Relaxed surfaces of MnV2O6 (C2/m)

Miller indices refer to the conventional cell with roughly a = 9.3 Å, b = 3.5 Å, c = 6.8 Å, beta = 112.7°. A slab's termination, or an adsorbate's site, needn't be the most stable one. Unless it was free, the lattice is the bulk crystal's, which may come from another functional.

A (201) slab with O added as an adsorbate (6 Mn, 37 O and 12 V atoms, net moment 28 μB), relaxed in r2SCAN+U with the first 16 atoms held:
55
Lattice="7.0105 0 0 -1.7526 9.5718 0 0 0 24.0711" pbc="T T F"
O -0.007 9.084 6.05
O 3.5 9.085 6.05
O 1.746 4.299 7.233
O 5.252 4.3 7.231
O -0.006 6.37 7.443
O 3.499 6.369 7.443
V -0.006 8.554 7.528
V 3.499 8.555 7.528
V 1.746 5.851 7.843
V 5.251 5.851 7.843
O 1.746 7.956 7.768
O 5.251 7.955 7.769
Mn 1.746 2.509 8.237
Mn 5.252 2.51 8.234
O 1.744 0.476 8.504
O 5.25 0.476 8.505
O 3.516 2.848 9.175
O -0.004 2.861 9.162
O 1.791 5.618 9.492
O 5.076 5.644 9.485
O 0.037 7.94 10.08
O 3.542 7.923 10.089
V 0.031 9.534 10.489
V 3.536 9.521 10.517
O 0.045 0.418 10.691
O 3.524 0.41 10.679
O 1.785 2.15 10.841
Mn 3.498 6.101 10.837
O 5.287 2.151 10.895
V 0.043 2.681 10.921
V 3.543 2.676 10.932
Mn 0.34 6.189 11.05
O 0.078 4.224 11.475
O 3.542 4.242 11.461
O 2.13 6.506 11.935
O 5.335 6.496 11.939
O 0.042 9.406 12.467
O 3.556 9.468 12.479
O 3.498 2.046 12.902
O 0.125 2.058 12.909
Mn 3.546 0.048 13.084
Mn 0.06 0.119 13.075
O 5.347 4.014 13.565
V 5.35 6.407 13.615
O 1.857 4.248 13.737
V 0.081 3.612 13.905
V 3.606 3.58 13.919
O -0.005 5.791 13.978
O 3.764 5.77 14.123
O 1.809 8.042 14.07
O 5.327 8.041 14.056
V 1.883 6.305 14.265
O 3.638 3.011 15.375
O 0.055 3.073 15.373
O 1.846 6.164 15.825

A (201) slab (6 Mn, 36 O and 12 V atoms, net moment 30 μB), relaxed in r2SCAN+U with the first 16 atoms held:
54
Lattice="7.0105 0 0 -1.7526 9.5718 0 0 0 24.0711" pbc="T T F"
O -0.007 9.084 6.05
O 3.5 9.085 6.05
O 1.746 4.299 7.233
O 5.252 4.3 7.231
O -0.006 6.37 7.443
O 3.499 6.369 7.443
V -0.006 8.554 7.528
V 3.499 8.555 7.528
V 1.746 5.851 7.843
V 5.251 5.851 7.843
O 1.746 7.956 7.768
O 5.251 7.955 7.769
Mn 1.746 2.509 8.237
Mn 5.252 2.51 8.234
O 1.744 0.476 8.504
O 5.25 0.476 8.505
O -0.011 2.827 9.216
O 3.5 2.866 9.214
O 1.746 5.62 9.507
O 5.246 5.613 9.499
O 0 7.905 10.001
O 3.477 7.918 10.028
V 0.022 9.477 10.516
O 3.52 0.419 10.619
V 3.448 9.481 10.555
O -0.036 0.376 10.805
Mn 3.475 6.047 10.766
Mn 0.012 6.052 10.765
O 1.748 2.088 10.924
O 5.246 2.142 10.966
V -0.001 2.629 10.979
V 3.493 2.641 10.974
O 0.038 4.178 11.538
O 3.453 4.189 11.535
O 5.254 6.412 11.988
O 1.744 6.493 12.07
O 0.035 9.269 12.424
O 3.443 9.275 12.424
Mn 5.257 9.47 12.849
O 0.018 2.009 12.986
O 3.471 2.077 13.041
Mn 3.484 0.032 13.43
O 5.264 4.111 13.711
V 1.741 6.243 13.731
V 5.256 6.283 13.656
O 1.732 4.172 13.832
V -0.019 3.504 13.981
V 3.51 3.56 14.017
O 3.537 5.741 14.098
O -0.046 5.766 14.106
O 5.243 7.915 14.082
O 1.757 7.765 14.388
O -0.055 2.958 15.449
O 3.546 3.029 15.494
